Relaxed structures: Fm-3m PbSe(110) on P3121 Te(10-10)

1 cell of PbSe(110) on 1 of Te(10-10), with [1-10] along [1-210]; the film is strained by +2.8% and −3.2% in the plane and −0.6% along its normal. The learned potential PET-MAD placed the film on the substrate, for up to three pairs of terminations. DFT then relaxed up to 6 Å on each side of the interface, with the rest of the substrate held and the rest of the film rigid, and the same atoms of each slab alone.

The strained slab of Fm-3m PbSe(110) alone (11 Pb and 11 Se atoms), relaxed in r2SCAN+rVV10:
22
Lattice="4.4666 0 0 0 5.9503 0 0 0 34.56" pbc="T T F"
Se 2.577 0.689 6.604
Pb 2.577 3.584 6.67
Pb 0.343 0.662 8.531
Se 0.345 3.646 8.559
Se 2.576 0.678 10.875
Pb 2.571 3.644 10.912
Pb 0.343 0.678 12.958
Se 0.343 3.653 12.958
Se 2.576 0.678 15.118
Pb 2.576 3.653 15.118
Pb 0.343 0.678 17.279
Se 0.343 3.653 17.279
Se 2.576 0.678 19.439
Pb 2.576 3.653 19.439
Pb 0.343 0.678 21.599
Se 0.343 3.653 21.599
Se 2.577 0.68 23.648
Pb 2.574 3.655 23.648
Pb 0.34 0.682 26.033
Se 0.344 3.655 25.996
Se 2.576 0.683 27.93
Pb 2.576 3.659 27.884
